Relaxed point defects in Ca2HfO4 (Pbam)

Each is one defect in a periodic cell, named by the atoms that it adds and removes. Nearby atoms may have rearranged, and its site needn't be the most stable one. Unless it was free, the lattice is the bulk crystal's, which may come from another functional.

Bi in place of one Hf atom (BiCa24Hf11O48, charge +1), loosely relaxed in r2SCAN:
84
Lattice="5.7093 0 9.7891 -5.7093 0 9.7891 5.7093 -9.8473 0" pbc="T T T"
O 4.917 -7.928 1.631
Hf 2.852 -4.921 1.631
O 0.794 -1.919 1.632
Bi 0.003 0 1.628
O 7.028 -9.4 3.277
Ca 3.21 -8.062 3.288
O 4.145 -5.366 3.256
O 1.562 -4.48 3.258
Ca 2.5 -1.784 3.287
O -1.316 -0.447 3.274
O 4.931 -7.955 4.889
O 2.07 -6.816 4.893
Hf 2.854 -4.92 4.891
O 3.641 -3.026 4.894
O 0.778 -1.889 4.89
Hf 5.71 -9.845 4.968
O 7.002 -9.411 6.53
Ca 3.24 -8.059 6.531
Ca 0.378 -6.692 6.518
Ca 6.087 -6.692 6.533
O 4.141 -5.363 6.521
O 1.568 -4.482 6.521
Ca -0.377 -3.154 6.533
Ca 5.332 -3.152 6.518
Ca 2.471 -1.787 6.531
O -1.292 -0.434 6.53
Hf 5.707 -9.845 8.189
O 4.933 -7.948 8.158
O 2.07 -6.818 8.152
O 7.779 -6.817 8.157
Hf 2.854 -4.922 8.151
O -2.069 -3.027 8.156
O 3.64 -3.027 8.153
O 0.777 -1.895 8.157
O 1.321 -9.401 9.774
O 7.003 -9.413 9.789
Ca 8.921 -8.061 9.763
Ca 3.253 -8.043 9.791
Ca 0.392 -6.664 9.763
Ca 6.09 -6.691 9.792
O -1.563 -5.364 9.795
O 4.141 -5.368 9.786
O 1.567 -4.476 9.788
O 7.272 -4.481 9.793
Ca -0.382 -3.151 9.79
Ca 5.318 -3.181 9.765
Ca -3.213 -1.785 9.763
Ca 2.456 -1.801 9.791
O -1.294 -0.432 9.79
O 4.391 -0.444 9.775
Hf 5.709 -9.846 11.415
O 4.935 -7.946 11.42
O 2.057 -6.816 11.419
O 7.793 -6.825 11.42
Hf 2.856 -4.923 11.42
O -2.082 -3.02 11.42
O 3.651 -3.028 11.42
O 0.774 -1.899 11.421
O 6.998 -9.415 13.049
Ca 3.252 -8.04 13.048
Ca 6.089 -6.688 13.048
Ca -0.381 -3.154 13.05
Ca 2.456 -1.801 13.049
O -1.289 -0.429 13.05
Ca 0.393 -6.665 13.076
O 4.14 -5.369 13.053
O 1.568 -4.475 13.052
Ca 5.317 -3.179 13.076
Hf 5.71 -9.846 14.656
O 4.932 -7.949 14.682
O 2.069 -6.818 14.688
Hf 2.854 -4.923 14.688
O 3.639 -3.027 14.687
O 0.777 -1.896 14.682
O 7.003 -9.409 16.311
Ca 3.239 -8.058 16.309
O 4.14 -5.363 16.318
O 1.568 -4.483 16.318
Ca 2.47 -1.786 16.31
O -1.294 -0.435 16.313
O 4.932 -7.955 17.95
Hf 2.855 -4.921 17.949
O 0.778 -1.891 17.949
Hf 0.002 0.001 17.871

Bi in place of one Hf atom (BiCa64Hf31O128, charge -1), relaxed in r2SCAN:
224
Lattice="11.4187 -9.8473 0 11.4187 9.8473 0 0 -9.8473 13.0522" pbc="T T T"
O 15.565 -5.364 0.001
O 7.275 -4.483 0
O 12.984 -4.484 0.001
Ca 5.332 -3.149 0.001
Ca 11.031 -3.145 0
Ca 16.743 -3.148 0
Ca 8.185 -1.778 0.001
Ca 13.889 -1.78 0.003
O 4.444 -0.446 0.003
O 10.126 -0.438 0.009
O 12.712 0.439 0.009
O 18.394 0.446 0.003
Ca 8.949 1.78 0.003
Ca 14.653 1.779 0.001
Ca 6.095 3.148 0.001
Ca 11.807 3.145 0.001
Ca 17.506 3.149 0.001
O 9.854 4.484 0.002
O 15.562 4.484 0
O 7.273 5.364 0.001
Bi 11.419 -9.847 1.632
O 10.533 -7.735 1.632
O 7.75 -6.807 1.632
O 13.485 -6.835 1.631
Hf 8.577 -4.94 1.632
Hf 14.269 -4.932 1.631
O 3.669 -3.04 1.631
O 9.345 -3.03 1.631
O 15.053 -3.036 1.631
O 6.505 -1.895 1.632
O 12.2 -1.898 1.632
O 17.899 -1.897 1.632
Hf 5.717 -0.003 1.632
Hf 11.419 0 1.632
Hf 17.121 0.003 1.632
O 4.939 1.897 1.631
O 10.638 1.899 1.632
O 16.333 1.896 1.631
O 7.785 3.036 1.632
O 13.492 3.03 1.632
Hf 8.568 4.932 1.632
Hf 14.26 4.94 1.632
O 9.353 6.835 1.632
O 12.305 7.735 1.631
Ca 8.942 -8.074 3.29
Ca 14.667 -8.057 3.278
Ca 6.087 -6.698 3.262
Ca 11.788 -6.679 3.28
Ca 17.514 -6.699 3.263
O 4.144 -5.364 3.263
O 15.564 -5.364 3.262
O 9.855 -5.326 3.285
O 7.275 -4.483 3.263
O 12.984 -4.484 3.261
O 18.692 -4.483 3.263
Ca 5.332 -3.149 3.262
Ca 11.031 -3.145 3.262
Ca 16.743 -3.148 3.262
Ca 2.477 -1.773 3.29
Ca 8.185 -1.778 3.263
Ca 13.889 -1.78 3.26
Ca 19.589 -1.789 3.278
O 4.444 -0.446 3.26
O 10.126 -0.438 3.253
O 15.825 -0.438 3.266
O 7.013 0.439 3.266
O 12.712 0.438 3.254
O 18.394 0.446 3.26
Ca 8.949 1.78 3.26
Ca 14.653 1.779 3.262
Ca 11.807 3.145 3.263
O 9.854 4.484 3.262
O 12.982 5.326 3.286
Ca 11.05 6.68 3.28
O 10.008 -10.272 3.503
O 12.83 -9.422 3.503
O 12.186 -11.765 4.931
Hf 11.419 -9.847 4.944
O 16.353 -7.952 4.898
O 10.652 -7.929 4.931
O 7.778 -6.814 4.902
O 13.499 -6.802 4.913
O 19.197 -6.825 4.892
Hf 2.861 -4.931 4.897
Hf 8.558 -4.915 4.897
Hf 14.275 -4.919 4.899
Hf 19.982 -4.927 4.899
O 3.641 -3.033 4.902
O 9.341 -3.018 4.9
O 15.059 -3.021 4.892
O 20.757 -3.044 4.913
O 6.497 -1.897 4.898
O 12.2 -1.9 4.884
O 17.904 -1.895 4.898
Hf 5.716 -0.002 4.893
Hf 11.419 0 4.883
Hf 17.122 0.003 4.893
O 10.638 1.9 4.884
O 16.34 1.898 4.898
O 13.497 3.019 4.9
Ca 11.036 -12.999 6.542
Ca 8.192 -11.611 6.523
Ca 13.886 -11.621 6.539
O 15.842 -10.29 6.524
O 6.995 -9.404 6.524
Ca 8.952 -8.073 6.539
Ca 14.646 -8.084 6.523
Ca 6.092 -6.704 6.528
Ca 11.802 -6.694 6.542
Ca 17.507 -6.701 6.527
O 4.153 -5.361 6.533
O 9.853 -5.354 6.532
O 15.571 -5.352 6.525
O 21.27 -5.368 6.528
O 1.566 -4.493 6.532
O 7.266 -4.485 6.533
O 12.986 -4.479 6.528
O 18.686 -4.495 6.525
Ca 5.327 -3.143 6.528
Ca 11.034 -3.148 6.519
Ca 16.75 -3.145 6.526
Ca 8.184 -1.771 6.529
Ca 13.891 -1.777 6.518
O 10.121 -0.435 6.491
O 15.834 -0.436 6.53
O 7.004 0.437 6.53
O 12.717 0.435 6.491
Ca 8.947 1.777 6.518
Ca 14.654 1.772 6.529
Ca 11.803 3.148 6.52
O 10.12 -10.279 6.609
O 12.718 -9.415 6.609
O 12.199 -1.905 8.133
Hf 11.419 0 8.128
O 10.638 1.905 8.133
O 9.34 -12.876 8.161
O 12.2 -11.752 8.182
O 6.495 -11.742 8.153
Hf 5.709 -9.847 8.158
Hf 11.419 -9.847 8.187
Hf 17.128 -9.847 8.158
O 4.924 -7.953 8.162
O 16.343 -7.952 8.152
O 10.639 -7.942 8.182
O 2.079 -6.818 8.155
O 7.779 -6.822 8.16
O 13.498 -6.818 8.161
O 19.198 -6.823 8.155
Hf 2.859 -4.923 8.157
Hf 8.56 -4.924 8.157
Hf 14.278 -4.923 8.159
Hf 19.979 -4.924 8.158
O 3.639 -3.024 8.16
O 9.34 -3.029 8.154
O 15.058 -3.025 8.155
O 6.495 -1.894 8.163
O 10.12 -0.431 9.706
O 12.718 0.432 9.706
Ca 11.802 -16.542 9.774
O 9.854 -15.201 9.783
O 12.986 -14.326 9.788
Ca 11.035 -12.995 9.795
Ca 8.184 -11.619 9.786
Ca 13.891 -11.624 9.797
O 4.424 -10.29 9.792
O 10.121 -10.282 9.824
O 15.834 -10.283 9.785
O 7.004 -9.411 9.785
O 12.717 -9.412 9.824
O 18.414 -9.405 9.791
Ca 3.227 -8.084 9.792
Ca 8.947 -8.07 9.797
Ca 14.654 -8.076 9.786
Ca 20.371 -8.073 9.776
Ca 6.088 -6.702 9.789
Ca 11.804 -6.699 9.796
Ca 17.511 -6.704 9.787
O 4.152 -5.352 9.79
O 9.851 -5.368 9.787
O 15.572 -5.362 9.782
O 7.267 -4.495 9.79
O 12.984 -4.493 9.783
O 18.684 -4.485 9.782
Ca 11.036 -3.152 9.773
Ca 5.331 -3.145 9.789
Ca 16.746 -3.143 9.787
Ca 8.192 -1.763 9.792
Ca 13.886 -1.774 9.776
O 10.652 -17.776 11.384
O 13.499 -16.65 11.403
Hf 8.558 -14.763 11.418
Hf 14.275 -14.767 11.416
O 9.341 -12.866 11.415
O 15.059 -12.869 11.423
O 6.497 -11.745 11.417
O 12.2 -11.747 11.431
O 17.904 -11.743 11.417
Hf 5.716 -9.85 11.422
Hf 11.419 -9.847 11.432
Hf 17.122 -9.845 11.422
O 4.934 -7.952 11.417
O 10.638 -7.947 11.431
O 16.34 -7.95 11.417
O 7.778 -6.826 11.423
O 13.497 -6.829 11.415
O 19.197 -6.814 11.413
Hf 8.563 -4.928 11.416
Hf 14.279 -4.932 11.418
O 9.339 -3.045 11.403
O 15.06 -3.033 11.413
O 12.185 -1.918 11.384
Hf 11.419 0 11.371
O 21.426 -10.272 12.812
O 1.412 -9.423 12.812
Ca 11.788 -16.526 13.035
O 9.855 -15.173 13.03
Ca 2.477 -11.62 13.025
Ca 19.59 -11.637 13.037
O 15.825 -10.286 13.049
O 7.013 -9.409 13.049
Ca 3.248 -8.058 13.037
Ca 20.361 -8.075 13.025
O 12.982 -4.522 13.03
Ca 11.05 -3.169 13.035

Bi in place of one Hf atom (BiCa64Hf31O128, atomic moments summing to 0.9 μB), loosely relaxed in r2SCAN:
224
Lattice="11.4187 -9.8473 0 11.4187 9.8473 0 0 -9.8473 13.0522" pbc="T T T"
O 15.561 -5.366 0.001
O 7.273 -4.49 0.002
Ca 16.741 -3.15 0
Ca 5.335 -3.149 0.001
Ca 11.033 -3.145 0.002
Ca 8.184 -1.776 0.001
Ca 13.889 -1.778 0.003
O 4.435 -0.438 0
O 10.127 -0.438 0.007
O 15.828 -0.438 -0.001
O 7.01 0.438 -0.001
O 12.71 0.438 0.007
O 18.403 0.438 0
Ca 8.948 1.778 0.003
Ca 14.653 1.776 0.001
Ca 11.804 3.145 0.003
Ca 17.503 3.149 0.001
Ca 6.097 3.15 0.001
O 15.564 4.489 0.002
O 7.277 5.366 0.001
Bi 11.419 -9.847 1.631
O 10.573 -7.831 1.632
O 7.775 -6.822 1.632
O 13.474 -6.831 1.631
Hf 8.566 -4.931 1.632
Hf 14.268 -4.93 1.632
O 3.644 -3.026 1.631
O 9.344 -3.031 1.632
O 15.049 -3.036 1.631
O 6.498 -1.896 1.632
O 12.199 -1.897 1.632
O 17.9 -1.9 1.631
Hf 5.718 0.001 1.632
Hf 11.419 0 1.632
Hf 17.12 -0.001 1.631
O 4.937 1.9 1.632
O 10.639 1.897 1.632
O 16.339 1.896 1.631
O 7.788 3.036 1.632
O 13.493 3.03 1.632
Hf 8.57 4.931 1.632
Hf 14.272 4.931 1.631
O 9.363 6.832 1.632
O 12.264 7.831 1.631
Ca 8.921 -8.074 3.297
Ca 14.673 -8.052 3.272
Ca 6.084 -6.698 3.262
Ca 11.803 -6.673 3.292
Ca 17.515 -6.697 3.263
O 4.146 -5.358 3.261
O 9.854 -5.353 3.269
O 15.561 -5.366 3.262
O 7.273 -4.489 3.261
O 12.98 -4.487 3.265
O 18.695 -4.481 3.262
Ca 16.741 -3.15 3.262
Ca 5.334 -3.149 3.262
Ca 11.034 -3.145 3.26
Ca 2.497 -1.773 3.296
Ca 8.184 -1.776 3.262
Ca 13.889 -1.778 3.26
Ca 19.583 -1.795 3.272
O 4.435 -0.438 3.263
O 10.127 -0.438 3.256
O 15.828 -0.438 3.263
O 7.01 0.438 3.264
O 12.71 0.438 3.256
O 18.403 0.438 3.263
Ca 8.948 1.778 3.26
Ca 14.653 1.776 3.262
Ca 11.804 3.145 3.261
O 9.857 4.487 3.265
O 12.983 5.353 3.269
Ca 11.035 6.673 3.291
O 10.046 -10.283 3.41
O 12.791 -9.412 3.41
O 12.195 -11.753 4.914
O 10.643 -7.941 4.914
O 16.353 -7.95 4.898
O 7.776 -6.818 4.9
O 13.493 -6.81 4.908
O 19.199 -6.822 4.893
Hf 2.858 -4.927 4.897
Hf 8.561 -4.92 4.897
Hf 14.275 -4.92 4.9
Hf 19.981 -4.927 4.9
O 3.642 -3.029 4.899
O 9.344 -3.025 4.893
O 15.057 -3.025 4.893
O 20.763 -3.037 4.908
O 6.496 -1.897 4.894
O 12.2 -1.898 4.887
O 17.903 -1.898 4.898
Hf 5.717 0.001 4.895
Hf 11.419 0 4.881
Hf 17.121 -0.001 4.895
O 10.637 1.897 4.887
O 16.341 1.897 4.894
O 13.493 3.026 4.893
Hf 11.419 -9.847 4.957
Ca 11.038 -12.998 6.542
Ca 8.184 -11.621 6.527
Ca 13.891 -11.625 6.54
O 15.839 -10.285 6.523
O 6.998 -9.409 6.523
Ca 8.946 -8.069 6.54
Ca 14.653 -8.074 6.527
Ca 6.089 -6.701 6.526
Ca 11.8 -6.696 6.542
Ca 17.508 -6.701 6.528
O 4.149 -5.361 6.526
O 9.854 -5.358 6.526
O 15.567 -5.356 6.527
O 21.272 -5.364 6.529
O 1.565 -4.489 6.526
O 7.27 -4.486 6.526
O 12.984 -4.484 6.529
O 18.689 -4.491 6.527
Ca 5.329 -3.146 6.526
Ca 11.037 -3.149 6.518
Ca 16.748 -3.146 6.527
Ca 8.183 -1.775 6.526
Ca 13.892 -1.777 6.519
O 10.126 -0.437 6.504
O 15.833 -0.436 6.529
O 7.004 0.436 6.529
O 12.712 0.437 6.504
Ca 8.945 1.777 6.519
Ca 14.654 1.775 6.526
Ca 11.8 3.148 6.519
O 10.124 -10.282 6.575
O 12.713 -9.413 6.575
O 12.201 -1.899 8.141
Hf 11.419 0 8.127
O 10.637 1.899 8.141
O 9.345 -12.876 8.163
O 6.493 -11.743 8.158
O 12.201 -11.746 8.174
Hf 5.709 -9.847 8.158
Hf 11.419 -9.847 8.188
Hf 17.128 -9.847 8.158
O 4.926 -7.952 8.158
O 16.344 -7.952 8.158
O 10.637 -7.948 8.174
O 2.074 -6.819 8.152
O 7.78 -6.821 8.159
O 13.492 -6.819 8.163
O 19.199 -6.821 8.156
Hf 2.857 -4.924 8.155
Hf 8.562 -4.923 8.155
Hf 14.276 -4.924 8.16
Hf 19.981 -4.924 8.16
O 3.639 -3.026 8.159
O 9.345 -3.028 8.152
O 15.057 -3.027 8.156
O 6.493 -1.896 8.158
O 10.124 -0.434 9.74
O 12.713 0.435 9.74
Ca 11.799 -16.544 9.774
O 9.854 -15.206 9.789
O 12.984 -14.331 9.786
Ca 11.037 -12.996 9.796
Ca 8.183 -11.622 9.789
Ca 13.892 -11.624 9.796
O 4.421 -10.285 9.792
O 10.126 -10.284 9.811
O 15.833 -10.283 9.786
O 7.004 -9.411 9.786
O 12.712 -9.411 9.811
O 18.417 -9.409 9.792
Ca 3.234 -8.074 9.788
Ca 8.945 -8.07 9.796
Ca 14.654 -8.072 9.789
Ca 20.365 -8.069 9.775
Ca 6.089 -6.701 9.788
Ca 11.8 -6.699 9.797
Ca 17.508 -6.702 9.789
O 4.148 -5.356 9.788
O 9.854 -5.364 9.786
O 15.567 -5.361 9.789
O 7.27 -4.491 9.788
O 12.984 -4.489 9.789
O 18.689 -4.486 9.789
Ca 11.038 -3.151 9.773
Ca 5.33 -3.146 9.787
Ca 16.748 -3.146 9.789
Ca 8.184 -1.773 9.788
Ca 13.891 -1.778 9.775
O 13.493 -16.658 11.407
Hf 8.561 -14.768 11.418
Hf 14.275 -14.768 11.415
O 9.344 -12.873 11.422
O 15.057 -12.872 11.422
O 6.496 -11.745 11.421
O 12.2 -11.745 11.428
O 17.903 -11.745 11.417
Hf 5.717 -9.847 11.42
Hf 11.419 -9.847 11.434
Hf 17.121 -9.848 11.42
O 16.341 -7.95 11.421
O 4.934 -7.95 11.417
O 10.638 -7.95 11.428
O 22.061 -7.942 11.401
O 7.78 -6.822 11.422
O 13.493 -6.822 11.422
O 19.195 -6.818 11.416
Hf 8.562 -4.927 11.415
Hf 14.277 -4.927 11.418
O 9.344 -3.037 11.407
O 15.061 -3.03 11.415
O 12.194 -1.906 11.401
Hf 11.419 0 11.358
O 21.464 -10.282 12.905
O 1.373 -9.412 12.904
Ca 11.802 -16.52 13.024
O 9.855 -15.2 13.046
Ca 2.497 -11.62 13.018
Ca 19.583 -11.643 13.043
Ca 3.255 -8.052 13.043
Ca 20.341 -8.074 13.019
O 12.983 -4.494 13.046
Ca 11.035 -3.174 13.024
O 12.98 -14.334 13.05
O 9.857 -5.36 13.05
